Relaxed structures from a DFT study of N at the Σ3 (111)[1-10] symmetric tilt grain boundary in fcc Ir

They can include metastable forms and reference structures, such as a clean host or a free molecule. Learned potentials proposed many of the starting structures, and made any amorphous part.

A periodic cell (144 Ir and 1 N atoms), relaxed in r2SCAN with the first 12 atoms held:
145
Lattice="8.1564 -4.7091 0 8.1564 4.7091 0 0 0 26.646" pbc="T T T"
Ir 6.118 -3.532 0
Ir 8.836 -3.532 0
Ir 2.04 -1.177 0
Ir 4.758 -1.177 0
Ir 7.477 -1.177 0
Ir 10.196 -1.177 0
Ir 12.914 -1.177 0
Ir 3.399 1.177 0
Ir 6.117 1.177 0
Ir 8.836 1.177 0
Ir 11.555 1.177 0
Ir 7.477 3.532 0
Ir 7.478 -4.317 2.221
Ir 3.399 -1.963 2.223
Ir 6.118 -1.962 2.223
Ir 8.837 -1.964 2.221
Ir 11.556 -1.962 2.223
Ir 2.038 0.393 2.221
Ir 4.759 0.392 2.223
Ir 7.477 0.392 2.223
Ir 10.196 0.392 2.223
Ir 12.915 0.392 2.223
Ir 6.118 2.746 2.223
Ir 8.836 2.746 2.223
Ir 4.758 -2.747 4.427
Ir 7.477 -2.747 4.426
Ir 10.193 -2.748 4.426
Ir 0.679 -0.391 4.426
Ir 3.393 -0.389 4.421
Ir 6.117 -0.393 4.427
Ir 8.835 -0.398 4.422
Ir 11.554 -0.392 4.427
Ir 14.278 -0.39 4.422
Ir 4.757 1.963 4.427
Ir 7.476 1.963 4.427
Ir 10.194 1.963 4.427
Ir 6.114 -3.53 6.643
Ir 4.748 -1.172 6.633
Ir 7.473 -1.176 6.643
Ir 10.199 -1.176 6.643
Ir 12.923 -1.172 6.633
Ir 3.401 1.18 6.643
Ir 6.117 1.178 6.648
Ir 8.836 1.167 6.633
Ir 11.554 1.177 6.647
Ir 7.477 3.528 6.643
Ir 10.194 3.527 6.643
Ir 8.836 -3.532 6.652
Ir 6.091 -1.948 8.831
Ir 11.58 -1.947 8.832
Ir 8.836 2.717 8.832
Ir 3.393 -1.959 8.867
Ir 8.836 -1.96 8.864
Ir 2.041 0.391 8.863
Ir 4.752 0.395 8.867
Ir 7.476 0.387 8.867
Ir 10.195 0.387 8.867
Ir 12.918 0.396 8.867
Ir 15.631 0.391 8.864
Ir 6.122 2.75 8.867
Ir 7.289 -2.639 11.015
Ir 10.382 -2.639 11.016
Ir 8.835 4.1 11.016
Ir 3.397 -0.392 11.09
Ir 6.094 -0.361 11.087
Ir 8.836 -0.393 11.091
Ir 11.578 -0.362 11.086
Ir 14.274 -0.392 11.091
Ir 7.461 1.926 11.086
Ir 10.211 1.926 11.088
Ir 4.797 1.966 11.088
Ir 12.875 1.966 11.087
N 8.835 -3.531 11.68
Ir 6.119 -3.532 13.338
Ir 2.04 -1.178 13.338
Ir 4.754 -1.175 13.334
Ir 7.477 -1.18 13.338
Ir 10.199 -1.179 13.339
Ir 12.921 -1.175 13.333
Ir 3.4 1.176 13.338
Ir 6.119 1.176 13.326
Ir 8.838 1.17 13.333
Ir 11.556 1.176 13.326
Ir 7.479 3.529 13.339
Ir 8.838 -3.533 13.594
Ir 7.445 -2.729 15.618
Ir 10.226 -2.73 15.618
Ir 3.398 -0.392 15.568
Ir 6.118 -0.389 15.574
Ir 8.837 -0.395 15.568
Ir 11.554 -0.389 15.573
Ir 14.276 -0.392 15.568
Ir 4.761 1.959 15.573
Ir 7.473 1.96 15.573
Ir 10.199 1.96 15.573
Ir 12.911 1.959 15.573
Ir 8.836 4.281 15.618
Ir 3.4 -1.963 17.781
Ir 6.106 -1.956 17.799
Ir 8.836 -1.957 17.788
Ir 11.566 -1.956 17.799
Ir 2.043 0.389 17.788
Ir 4.759 0.391 17.781
Ir 7.476 0.394 17.781
Ir 10.195 0.394 17.78
Ir 12.912 0.392 17.781
Ir 15.629 0.39 17.788
Ir 6.115 2.746 17.78
Ir 8.836 2.734 17.799
Ir 6.117 -3.531 20.002
Ir 8.837 -3.532 20.002
Ir 4.753 -1.175 20.008
Ir 7.476 -1.178 20.002
Ir 10.197 -1.177 20.002
Ir 12.92 -1.175 20.008
Ir 3.4 1.178 20.002
Ir 6.118 1.177 20.002
Ir 8.837 1.171 20.008
Ir 11.556 1.176 20.002
Ir 7.477 3.53 20.002
Ir 10.195 3.53 20.002
Ir 4.757 -2.747 22.221
Ir 7.476 -2.747 22.22
Ir 10.196 -2.747 22.22
Ir 0.679 -0.393 22.22
Ir 3.397 -0.392 22.221
Ir 6.116 -0.392 22.221
Ir 8.836 -0.393 22.221
Ir 11.555 -0.392 22.221
Ir 14.274 -0.392 22.221
Ir 4.759 1.962 22.221
Ir 7.476 1.961 22.221
Ir 10.196 1.961 22.221
Ir 7.476 -4.316 24.423
Ir 3.397 -1.962 24.424
Ir 6.116 -1.962 24.423
Ir 8.835 -1.962 24.423
Ir 11.554 -1.961 24.423
Ir 2.037 0.393 24.423
Ir 4.757 0.393 24.424
Ir 7.476 0.393 24.424
Ir 10.194 0.392 24.424
Ir 12.914 0.393 24.424
Ir 6.117 2.748 24.425
Ir 8.835 2.748 24.423

A periodic cell (144 Ir and 1 N atoms), relaxed in r2SCAN with the first 12 atoms held:
145
Lattice="8.1564 -4.7091 0 8.1564 4.7091 0 0 0 26.646" pbc="T T T"
Ir 6.118 -3.532 0
Ir 8.836 -3.532 0
Ir 2.04 -1.177 0
Ir 4.758 -1.177 0
Ir 7.477 -1.177 0
Ir 10.196 -1.177 0
Ir 12.914 -1.177 0
Ir 3.399 1.177 0
Ir 6.117 1.177 0
Ir 8.836 1.177 0
Ir 11.555 1.177 0
Ir 7.477 3.532 0
Ir 7.477 -4.317 2.224
Ir 6.114 -1.96 2.217
Ir 8.837 -1.962 2.224
Ir 11.558 -1.962 2.224
Ir 2.04 0.392 2.223
Ir 4.761 0.393 2.224
Ir 7.478 0.392 2.226
Ir 10.197 0.386 2.218
Ir 12.916 0.392 2.226
Ir 6.123 2.749 2.218
Ir 8.838 2.745 2.224
Ir 11.556 2.744 2.224
Ir 4.761 -2.748 4.431
Ir 7.469 -2.743 4.415
Ir 10.196 -2.744 4.423
Ir 3.402 -0.394 4.423
Ir 6.12 -0.395 4.432
Ir 8.837 -0.391 4.431
Ir 11.554 -0.39 4.431
Ir 14.273 -0.394 4.431
Ir 4.766 1.966 4.416
Ir 7.475 1.962 4.431
Ir 10.196 1.953 4.416
Ir 8.834 4.315 4.423
Ir 8.806 -3.514 6.612
Ir 3.431 1.195 6.612
Ir 10.197 3.495 6.612
Ir 4.761 -1.179 6.657
Ir 7.479 -1.174 6.652
Ir 10.197 -1.175 6.657
Ir 12.915 -1.174 6.653
Ir 6.122 1.174 6.653
Ir 8.834 1.175 6.653
Ir 11.561 1.175 6.653
Ir 14.273 1.174 6.652
Ir 7.476 3.53 6.657
Ir 2.041 0.392 8.629
Ir 3.405 -1.967 8.88
Ir 6.124 -1.966 8.884
Ir 8.837 -1.959 8.88
Ir 11.559 -1.958 8.879
Ir 4.765 0.389 8.88
Ir 7.479 0.391 8.888
Ir 10.198 0.397 8.884
Ir 12.917 0.391 8.888
Ir 15.632 0.39 8.88
Ir 6.115 2.743 8.884
Ir 8.835 2.742 8.879
N 2.044 0.39 10.529
Ir 7.477 -2.747 11.105
Ir 6.16 -0.397 11.101
Ir 8.822 -0.359 11.101
Ir 11.575 -0.36 11.101
Ir 14.238 -0.397 11.101
Ir 7.459 1.929 11.101
Ir 12.94 1.928 11.101
Ir 4.765 1.963 11.104
Ir 10.199 1.956 11.104
Ir 10.199 -2.532 11.194
Ir 3.589 -0.502 11.196
Ir 8.652 4.207 11.194
Ir 7.487 -1.179 13.347
Ir 12.914 -1.18 13.348
Ir 6.12 1.169 13.348
Ir 8.838 1.179 13.348
Ir 11.563 1.179 13.348
Ir 14.281 1.17 13.347
Ir 8.835 -3.531 13.359
Ir 4.791 -1.196 13.386
Ir 10.2 -1.148 13.386
Ir 3.408 1.178 13.358
Ir 7.454 3.513 13.386
Ir 10.2 3.523 13.358
Ir 7.481 -2.749 15.579
Ir 10.199 -2.747 15.58
Ir 3.403 -0.395 15.579
Ir 6.125 -0.393 15.586
Ir 8.836 -0.391 15.585
Ir 11.561 -0.391 15.585
Ir 14.273 -0.393 15.586
Ir 4.761 1.96 15.579
Ir 7.479 1.956 15.585
Ir 10.199 1.961 15.579
Ir 12.919 1.956 15.586
Ir 8.838 4.314 15.58
Ir 3.402 -1.965 17.784
Ir 6.122 -1.964 17.783
Ir 8.838 -1.962 17.784
Ir 11.558 -1.962 17.784
Ir 2.042 0.391 17.782
Ir 4.762 0.391 17.784
Ir 7.48 0.392 17.795
Ir 10.198 0.394 17.783
Ir 12.917 0.391 17.795
Ir 15.634 0.391 17.784
Ir 6.117 2.744 17.783
Ir 8.838 2.745 17.784
Ir 6.121 -3.533 20.004
Ir 8.839 -3.533 20.001
Ir 2.042 -1.178 20.001
Ir 4.759 -1.178 20.002
Ir 7.48 -1.18 20.004
Ir 10.198 -1.18 20.002
Ir 12.917 -1.18 20.004
Ir 3.401 1.176 20.001
Ir 6.119 1.177 20.004
Ir 8.84 1.177 20.004
Ir 11.556 1.176 20.004
Ir 7.48 3.531 20.002
Ir 4.759 -2.747 22.22
Ir 7.479 -2.748 22.219
Ir 10.197 -2.748 22.22
Ir 0.682 -0.393 22.22
Ir 3.4 -0.393 22.22
Ir 6.118 -0.393 22.22
Ir 8.838 -0.393 22.22
Ir 11.556 -0.393 22.22
Ir 14.275 -0.393 22.22
Ir 4.758 1.962 22.22
Ir 7.478 1.961 22.22
Ir 10.197 1.962 22.22
Ir 7.477 -4.317 24.423
Ir 3.398 -1.962 24.423
Ir 6.117 -1.962 24.422
Ir 8.836 -1.962 24.424
Ir 11.555 -1.962 24.423
Ir 2.039 0.393 24.423
Ir 4.758 0.393 24.423
Ir 7.476 0.393 24.423
Ir 10.196 0.393 24.422
Ir 12.914 0.393 24.423
Ir 6.117 2.747 24.422
Ir 8.836 2.747 24.424

A periodic cell (144 Ir and 1 N atoms), relaxed in r2SCAN with the first 12 atoms held:
145
Lattice="8.1564 -4.7091 0 8.1564 4.7091 0 0 0 26.646" pbc="T T T"
Ir 6.118 -3.532 0
Ir 8.836 -3.532 0
Ir 2.04 -1.177 0
Ir 4.758 -1.177 0
Ir 7.477 -1.177 0
Ir 10.196 -1.177 0
Ir 12.914 -1.177 0
Ir 3.399 1.177 0
Ir 6.117 1.177 0
Ir 8.836 1.177 0
Ir 11.555 1.177 0
Ir 7.477 3.532 0
Ir 7.479 -4.316 2.22
Ir 3.399 -1.964 2.221
Ir 6.118 -1.962 2.221
Ir 8.837 -1.963 2.221
Ir 11.556 -1.963 2.222
Ir 2.04 0.393 2.222
Ir 4.757 0.393 2.22
Ir 7.477 0.392 2.221
Ir 10.196 0.39 2.22
Ir 12.916 0.392 2.221
Ir 6.119 2.747 2.221
Ir 8.837 2.746 2.221
Ir 4.758 -2.747 4.425
Ir 7.475 -2.746 4.424
Ir 10.196 -2.747 4.425
Ir 3.399 -0.395 4.424
Ir 6.112 -0.39 4.417
Ir 8.835 -0.391 4.424
Ir 11.557 -0.391 4.424
Ir 14.279 -0.39 4.417
Ir 4.761 1.963 4.424
Ir 7.477 1.962 4.425
Ir 10.196 1.956 4.417
Ir 8.836 4.314 4.424
Ir 8.834 -3.535 6.636
Ir 4.762 -1.179 6.645
Ir 7.468 -1.172 6.625
Ir 10.197 -1.174 6.636
Ir 12.925 -1.172 6.625
Ir 3.403 1.175 6.636
Ir 6.12 1.175 6.645
Ir 8.839 1.178 6.645
Ir 11.555 1.179 6.645
Ir 14.274 1.175 6.645
Ir 7.475 3.531 6.645
Ir 10.196 3.52 6.625
Ir 8.796 -1.939 8.813
Ir 11.598 -1.938 8.812
Ir 2.04 0.344 8.812
Ir 7.478 -4.317 8.874
Ir 6.113 -1.963 8.864
Ir 4.758 0.393 8.874
Ir 7.476 0.397 8.864
Ir 10.197 0.392 8.874
Ir 12.918 0.397 8.865
Ir 6.124 2.745 8.865
Ir 8.834 2.742 8.865
Ir 11.56 2.742 8.865
Ir 10.197 -2.747 10.803
Ir 4.759 -2.747 11.081
Ir 7.478 -2.748 11.079
Ir 0.68 -0.394 11.078
Ir 3.4 -0.393 11.079
Ir 6.121 -0.394 11.086
Ir 8.838 -0.393 11.079
Ir 11.556 -0.392 11.077
Ir 14.272 -0.395 11.086
Ir 4.76 1.961 11.079
Ir 7.478 1.961 11.081
Ir 10.197 1.965 11.086
N 10.2 -2.749 12.682
Ir 4.776 -1.21 13.326
Ir 7.479 -1.178 13.327
Ir 12.919 -1.178 13.327
Ir 6.155 1.178 13.326
Ir 8.82 1.204 13.326
Ir 11.577 1.203 13.326
Ir 14.242 1.178 13.326
Ir 7.465 3.5 13.326
Ir 10.198 3.529 13.327
Ir 8.684 -3.623 13.44
Ir 10.199 -1 13.44
Ir 3.557 1.086 13.44
Ir 4.76 -2.747 15.585
Ir 7.463 -2.74 15.601
Ir 10.197 -2.748 15.612
Ir 3.401 -0.412 15.602
Ir 6.122 -0.395 15.576
Ir 8.824 -0.384 15.601
Ir 11.573 -0.384 15.602
Ir 14.274 -0.394 15.576
Ir 4.777 1.97 15.602
Ir 7.478 1.961 15.585
Ir 10.198 1.963 15.576
Ir 8.838 4.297 15.602
Ir 6.115 -1.961 17.792
Ir 8.834 -1.961 17.789
Ir 11.561 -1.96 17.789
Ir 2.041 0.387 17.789
Ir 4.762 0.39 17.792
Ir 7.475 0.395 17.792
Ir 10.197 0.394 17.792
Ir 12.92 0.394 17.793
Ir 15.633 0.39 17.792
Ir 6.123 2.748 17.793
Ir 8.837 2.742 17.793
Ir 11.558 2.742 17.793
Ir 6.121 -3.531 20.01
Ir 8.837 -3.533 20.004
Ir 2.041 -1.178 20.006
Ir 4.757 -1.178 20.01
Ir 7.478 -1.178 20.006
Ir 10.197 -1.177 20.004
Ir 12.916 -1.178 20.006
Ir 3.401 1.176 20.005
Ir 6.118 1.179 20.01
Ir 8.837 1.174 20.01
Ir 11.558 1.174 20.011
Ir 7.481 3.531 20.011
Ir 4.759 -2.748 22.225
Ir 7.479 -2.747 22.223
Ir 10.197 -2.748 22.22
Ir 0.682 -0.393 22.223
Ir 3.399 -0.393 22.223
Ir 6.118 -0.392 22.224
Ir 8.837 -0.394 22.223
Ir 11.557 -0.393 22.223
Ir 14.276 -0.393 22.224
Ir 4.759 1.962 22.223
Ir 7.478 1.961 22.225
Ir 10.197 1.961 22.224
Ir 7.478 -4.316 24.425
Ir 3.398 -1.962 24.425
Ir 6.117 -1.962 24.425
Ir 8.836 -1.962 24.424
Ir 11.555 -1.962 24.425
Ir 2.039 0.393 24.425
Ir 4.757 0.393 24.425
Ir 7.477 0.393 24.425
Ir 10.196 0.392 24.425
Ir 12.915 0.393 24.425
Ir 6.117 2.747 24.425
Ir 8.836 2.747 24.425

A periodic cell (143 Ir and 1 N atoms), relaxed in r2SCAN with the first 12 atoms held:
144
Lattice="8.1564 -4.7091 0 8.1564 4.7091 0 0 0 26.646" pbc="T T T"
Ir 6.118 -3.532 0
Ir 8.836 -3.532 0
Ir 2.04 -1.177 0
Ir 4.758 -1.177 0
Ir 7.477 -1.177 0
Ir 10.196 -1.177 0
Ir 12.914 -1.177 0
Ir 3.399 1.177 0
Ir 6.117 1.177 0
Ir 8.836 1.177 0
Ir 11.555 1.177 0
Ir 7.477 3.532 0
Ir 7.476 -4.316 2.229
Ir 3.399 -1.962 2.229
Ir 6.117 -1.96 2.23
Ir 8.837 -1.961 2.229
Ir 11.555 -1.961 2.228
Ir 2.04 0.393 2.23
Ir 4.76 0.392 2.23
Ir 7.476 0.394 2.23
Ir 10.196 0.395 2.23
Ir 12.915 0.394 2.23
Ir 6.118 2.749 2.229
Ir 8.836 2.747 2.229
Ir 4.757 -2.744 4.438
Ir 7.476 -2.746 4.432
Ir 10.195 -2.747 4.439
Ir 0.677 -0.391 4.433
Ir 3.399 -0.391 4.434
Ir 6.122 -0.393 4.449
Ir 8.836 -0.389 4.434
Ir 11.554 -0.389 4.433
Ir 14.268 -0.393 4.449
Ir 4.758 1.964 4.432
Ir 7.476 1.965 4.438
Ir 10.195 1.972 4.448
Ir 6.119 -3.528 6.666
Ir 8.838 -3.531 6.661
Ir 2.039 -1.172 6.663
Ir 4.753 -1.174 6.662
Ir 7.474 -1.175 6.658
Ir 10.196 -1.181 6.653
Ir 12.918 -1.174 6.657
Ir 3.397 1.179 6.66
Ir 6.116 1.181 6.665
Ir 8.835 1.178 6.66
Ir 11.557 1.176 6.66
Ir 7.481 3.536 6.662
Ir 7.498 -4.308 8.899
Ir 3.394 -1.957 8.886
Ir 8.833 -1.976 8.859
Ir 11.559 -1.974 8.857
Ir 6.118 -1.95 8.888
Ir 2.04 0.415 8.906
Ir 4.737 0.402 8.899
Ir 7.477 0.4 8.888
Ir 10.196 0.387 8.864
Ir 12.913 0.399 8.888
Ir 6.117 2.759 8.888
Ir 8.839 2.753 8.885
Ir 7.48 -2.764 11.096
Ir 4.757 -2.725 11.092
Ir 0.694 -0.356 11.096
Ir 3.385 -0.357 11.095
Ir 6.133 -0.357 11.095
Ir 8.801 -0.418 11.055
Ir 11.589 -0.42 11.055
Ir 14.258 -0.358 11.096
Ir 4.755 1.946 11.097
Ir 7.477 1.985 11.091
Ir 10.195 1.992 11.087
N 10.192 -1.736 11.438
Ir 8.833 -3.552 13.327
Ir 2.04 -1.165 13.305
Ir 4.76 -1.183 13.317
Ir 7.471 -1.202 13.32
Ir 10.197 -1.225 13.341
Ir 12.921 -1.202 13.321
Ir 3.403 1.157 13.326
Ir 6.122 1.166 13.327
Ir 8.841 1.187 13.324
Ir 11.553 1.187 13.324
Ir 14.271 1.166 13.326
Ir 7.477 3.526 13.317
Ir 10.195 -2.756 15.535
Ir 8.831 -0.4 15.549
Ir 11.56 -0.4 15.548
Ir 10.195 1.951 15.548
Ir 7.475 -2.757 15.553
Ir 3.398 -0.403 15.557
Ir 6.119 -0.399 15.556
Ir 14.272 -0.399 15.556
Ir 4.76 1.952 15.554
Ir 7.478 1.955 15.552
Ir 12.912 1.955 15.551
Ir 8.836 4.306 15.556
Ir 6.117 -1.967 17.759
Ir 8.836 -1.966 17.76
Ir 11.554 -1.966 17.759
Ir 2.038 0.391 17.758
Ir 4.755 0.388 17.763
Ir 7.473 0.39 17.767
Ir 10.195 0.387 17.758
Ir 12.916 0.39 17.768
Ir 15.633 0.388 17.763
Ir 6.115 2.742 17.758
Ir 8.836 2.744 17.759
Ir 11.553 2.744 17.759
Ir 8.836 -3.536 19.984
Ir 4.758 -1.181 19.985
Ir 7.477 -1.181 19.985
Ir 10.195 -1.18 19.982
Ir 12.915 -1.181 19.986
Ir 3.398 1.173 19.984
Ir 6.118 1.174 19.983
Ir 8.837 1.173 19.984
Ir 11.555 1.174 19.984
Ir 14.273 1.173 19.983
Ir 7.477 3.527 19.985
Ir 10.195 3.527 19.986
Ir 7.477 -2.75 22.207
Ir 10.195 -2.75 22.206
Ir 3.397 -0.395 22.208
Ir 6.117 -0.395 22.207
Ir 8.837 -0.396 22.208
Ir 11.555 -0.396 22.208
Ir 14.273 -0.396 22.207
Ir 4.757 1.96 22.207
Ir 7.477 1.96 22.207
Ir 10.195 1.96 22.208
Ir 12.914 1.959 22.207
Ir 8.836 4.314 22.208
Ir 6.116 -1.964 24.415
Ir 8.836 -1.964 24.418
Ir 11.553 -1.964 24.417
Ir 2.038 0.391 24.417
Ir 4.756 0.391 24.416
Ir 7.475 0.391 24.416
Ir 10.194 0.391 24.416
Ir 12.913 0.392 24.417
Ir 15.633 0.391 24.416
Ir 6.116 2.746 24.416
Ir 8.835 2.745 24.417
Ir 11.554 2.745 24.417

A periodic cell (143 Ir and 1 N atoms), relaxed in r2SCAN with the first 12 atoms held:
144
Lattice="8.1564 -4.7091 0 8.1564 4.7091 0 0 0 26.646" pbc="T T T"
Ir 6.118 -3.532 0
Ir 8.836 -3.532 0
Ir 2.04 -1.177 0
Ir 4.758 -1.177 0
Ir 7.477 -1.177 0
Ir 10.196 -1.177 0
Ir 12.914 -1.177 0
Ir 3.399 1.177 0
Ir 6.117 1.177 0
Ir 8.836 1.177 0
Ir 11.555 1.177 0
Ir 7.477 3.532 0
Ir 6.117 -1.963 2.231
Ir 8.836 -1.965 2.228
Ir 11.554 -1.963 2.229
Ir 2.037 0.392 2.228
Ir 4.757 0.391 2.23
Ir 7.476 0.391 2.231
Ir 10.195 0.391 2.23
Ir 12.914 0.392 2.231
Ir 15.632 0.391 2.231
Ir 6.117 2.746 2.23
Ir 8.836 2.746 2.231
Ir 11.555 2.745 2.231
Ir 4.757 -2.747 4.439
Ir 7.477 -2.747 4.438
Ir 10.196 -2.748 4.438
Ir 0.681 -0.393 4.438
Ir 3.398 -0.394 4.44
Ir 6.115 -0.392 4.439
Ir 8.835 -0.393 4.439
Ir 11.554 -0.394 4.437
Ir 14.272 -0.395 4.441
Ir 4.757 1.961 4.437
Ir 7.476 1.96 4.439
Ir 10.195 1.959 4.439
Ir 8.836 -3.534 6.66
Ir 2.04 -1.177 6.661
Ir 4.766 -1.181 6.672
Ir 7.48 -1.179 6.661
Ir 10.196 -1.178 6.658
Ir 12.923 -1.174 6.654
Ir 3.4 1.176 6.658
Ir 6.118 1.177 6.663
Ir 8.838 1.183 6.671
Ir 11.557 1.175 6.662
Ir 14.274 1.175 6.663
Ir 7.477 3.531 6.662
Ir 7.477 -4.318 8.887
Ir 6.112 -1.96 8.878
Ir 8.838 -1.966 8.884
Ir 11.564 -1.958 8.868
Ir 2.039 0.392 8.884
Ir 4.749 0.393 8.89
Ir 7.472 0.387 8.886
Ir 10.193 0.382 8.889
Ir 12.912 0.388 8.892
Ir 6.114 2.744 8.892
Ir 8.836 2.737 8.878
Ir 11.549 2.744 8.886
Ir 7.449 -2.752 11.102
Ir 10.142 -2.779 11.057
Ir 3.378 -0.411 11.102
Ir 6.103 -0.4 11.095
Ir 8.811 -0.403 11.101
Ir 11.561 -0.39 11.092
Ir 14.291 -0.384 11.112
Ir 4.764 1.966 11.092
Ir 7.474 1.96 11.106
Ir 10.183 1.952 11.096
Ir 12.912 1.96 11.104
Ir 8.819 4.292 11.099
N 9.675 -3.052 12.95
Ir 6.138 -3.54 13.324
Ir 7.454 -1.175 13.326
Ir 12.939 -1.166 13.319
Ir 4.768 -1.141 13.326
Ir 6.136 1.174 13.323
Ir 8.876 1.163 13.326
Ir 11.564 1.191 13.323
Ir 7.482 3.549 13.323
Ir 10.187 3.508 13.326
Ir 10.165 -1.199 13.365
Ir 3.367 1.158 13.366
Ir 7.491 -2.758 15.523
Ir 4.766 -2.742 15.544
Ir 0.679 -0.378 15.524
Ir 11.562 -0.392 15.545
Ir 14.303 -0.377 15.536
Ir 4.764 1.966 15.544
Ir 7.486 1.964 15.544
Ir 10.189 -2.751 15.611
Ir 3.377 -0.394 15.554
Ir 6.119 -0.395 15.556
Ir 8.826 -0.414 15.554
Ir 10.194 1.961 15.554
Ir 7.48 -4.316 17.757
Ir 3.397 -1.962 17.76
Ir 6.117 -1.962 17.765
Ir 8.833 -1.963 17.767
Ir 11.566 -1.958 17.771
Ir 2.037 0.389 17.766
Ir 4.757 0.395 17.759
Ir 7.476 0.39 17.76
Ir 10.197 0.388 17.76
Ir 12.917 0.397 17.753
Ir 6.123 2.747 17.753
Ir 8.838 2.744 17.764
Ir 6.12 -3.534 19.986
Ir 8.837 -3.533 19.982
Ir 2.041 -1.177 19.988
Ir 4.766 -1.181 19.973
Ir 7.479 -1.177 19.989
Ir 10.197 -1.177 19.99
Ir 12.914 -1.179 19.972
Ir 3.401 1.177 19.989
Ir 6.119 1.178 19.985
Ir 8.839 1.184 19.974
Ir 11.557 1.176 19.985
Ir 7.478 3.533 19.987
Ir 4.76 -2.747 22.206
Ir 7.478 -2.748 22.207
Ir 10.197 -2.747 22.209
Ir 0.681 -0.393 22.208
Ir 3.401 -0.394 22.205
Ir 6.117 -0.391 22.208
Ir 8.837 -0.391 22.205
Ir 11.558 -0.394 22.206
Ir 14.275 -0.393 22.207
Ir 4.76 1.963 22.206
Ir 7.479 1.962 22.206
Ir 10.197 1.96 22.208
Ir 7.478 -4.316 24.419
Ir 3.399 -1.962 24.415
Ir 6.118 -1.962 24.416
Ir 8.836 -1.963 24.418
Ir 11.555 -1.961 24.416
Ir 2.038 0.393 24.418
Ir 4.757 0.393 24.416
Ir 7.477 0.393 24.415
Ir 10.196 0.392 24.415
Ir 12.914 0.393 24.415
Ir 6.118 2.747 24.415
Ir 8.836 2.747 24.416

A periodic cell (144 Ir and 1 N atoms), relaxed in r2SCAN with the first 12 atoms held:
145
Lattice="8.1564 -4.7091 0 8.1564 4.7091 0 0 0 26.646" pbc="T T T"
Ir 6.118 -3.532 0
Ir 8.836 -3.532 0
Ir 2.04 -1.177 0
Ir 4.758 -1.177 0
Ir 7.477 -1.177 0
Ir 10.196 -1.177 0
Ir 12.914 -1.177 0
Ir 3.399 1.177 0
Ir 6.117 1.177 0
Ir 8.836 1.177 0
Ir 11.555 1.177 0
Ir 7.477 3.532 0
Ir 7.478 -4.318 2.224
Ir 3.399 -1.962 2.224
Ir 6.118 -1.962 2.223
Ir 8.838 -1.963 2.224
Ir 11.556 -1.963 2.224
Ir 2.04 0.392 2.222
Ir 4.758 0.392 2.224
Ir 7.478 0.392 2.223
Ir 10.196 0.392 2.223
Ir 12.915 0.392 2.223
Ir 6.118 2.747 2.223
Ir 8.838 2.747 2.224
Ir 4.757 -2.747 4.426
Ir 7.476 -2.747 4.428
Ir 10.196 -2.747 4.429
Ir 0.679 -0.393 4.429
Ir 3.398 -0.393 4.429
Ir 6.117 -0.392 4.426
Ir 8.836 -0.393 4.426
Ir 11.555 -0.393 4.426
Ir 14.274 -0.392 4.426
Ir 4.758 1.962 4.428
Ir 7.477 1.962 4.426
Ir 10.196 1.962 4.428
Ir 6.119 -3.533 6.645
Ir 8.838 -3.533 6.647
Ir 2.04 -1.178 6.647
Ir 4.756 -1.177 6.643
Ir 7.479 -1.178 6.645
Ir 10.197 -1.181 6.644
Ir 12.915 -1.178 6.645
Ir 3.4 1.176 6.647
Ir 6.119 1.176 6.645
Ir 8.837 1.177 6.645
Ir 11.556 1.176 6.645
Ir 7.481 3.533 6.644
Ir 7.475 -4.316 8.866
Ir 6.11 -1.958 8.852
Ir 8.834 -1.962 8.866
Ir 11.56 -1.962 8.867
Ir 2.04 0.392 8.866
Ir 4.762 0.393 8.866
Ir 7.477 0.392 8.865
Ir 10.197 0.382 8.853
Ir 12.915 0.392 8.865
Ir 8.838 2.743 8.867
Ir 11.556 2.743 8.866
Ir 6.127 2.751 8.853
Ir 7.466 -2.741 11.05
Ir 10.195 -2.746 11.063
Ir 3.4 -0.394 11.062
Ir 6.116 -0.39 11.073
Ir 8.834 -0.395 11.072
Ir 11.556 -0.395 11.073
Ir 14.274 -0.39 11.072
Ir 4.768 1.968 11.052
Ir 7.479 1.962 11.073
Ir 10.196 1.95 11.052
Ir 12.912 1.961 11.073
Ir 8.835 4.316 11.063
Ir 8.716 -3.463 13.255
Ir 4.782 -1.191 13.31
Ir 7.478 -1.166 13.312
Ir 10.199 -1.156 13.31
Ir 12.918 -1.167 13.312
Ir 3.522 1.243 13.26
Ir 6.132 1.17 13.314
Ir 8.829 1.168 13.312
Ir 11.569 1.167 13.314
Ir 14.265 1.17 13.312
Ir 10.2 3.391 13.259
Ir 7.459 3.518 13.31
N 2.032 0.395 14.329
Ir 7.452 -2.733 15.572
Ir 10.198 -2.667 15.619
Ir 3.472 -0.435 15.617
Ir 6.129 -0.385 15.566
Ir 8.825 -0.39 15.565
Ir 11.57 -0.39 15.565
Ir 14.266 -0.385 15.565
Ir 7.482 1.947 15.565
Ir 10.197 1.929 15.572
Ir 12.914 1.948 15.566
Ir 4.787 1.977 15.572
Ir 8.768 4.274 15.619
Ir 6.115 -1.961 17.784
Ir 8.831 -1.959 17.782
Ir 11.562 -1.959 17.782
Ir 2.039 0.392 17.807
Ir 4.765 0.395 17.781
Ir 7.477 0.391 17.783
Ir 10.196 0.388 17.783
Ir 12.915 0.392 17.783
Ir 15.628 0.394 17.782
Ir 6.121 2.748 17.783
Ir 8.837 2.739 17.782
Ir 11.556 2.739 17.781
Ir 8.833 -3.531 20.002
Ir 4.76 -1.179 20.004
Ir 7.481 -1.178 19.996
Ir 10.196 -1.177 20.004
Ir 12.913 -1.178 19.997
Ir 3.403 1.178 20.001
Ir 6.118 1.173 19.996
Ir 8.835 1.178 19.997
Ir 11.559 1.178 19.996
Ir 14.276 1.173 19.996
Ir 7.477 3.53 20.004
Ir 10.197 3.527 20.001
Ir 4.757 -2.747 22.219
Ir 7.477 -2.747 22.218
Ir 10.196 -2.748 22.217
Ir 0.68 -0.393 22.217
Ir 3.399 -0.393 22.217
Ir 6.117 -0.392 22.219
Ir 8.837 -0.394 22.22
Ir 11.556 -0.395 22.22
Ir 14.276 -0.392 22.22
Ir 4.759 1.962 22.216
Ir 7.479 1.962 22.22
Ir 10.196 1.961 22.216
Ir 7.477 -4.316 24.423
Ir 3.397 -1.962 24.423
Ir 6.117 -1.962 24.422
Ir 8.836 -1.963 24.423
Ir 11.554 -1.963 24.423
Ir 2.039 0.393 24.422
Ir 4.757 0.393 24.423
Ir 7.476 0.393 24.421
Ir 10.195 0.392 24.422
Ir 12.914 0.392 24.421
Ir 6.117 2.747 24.422
Ir 8.836 2.748 24.423
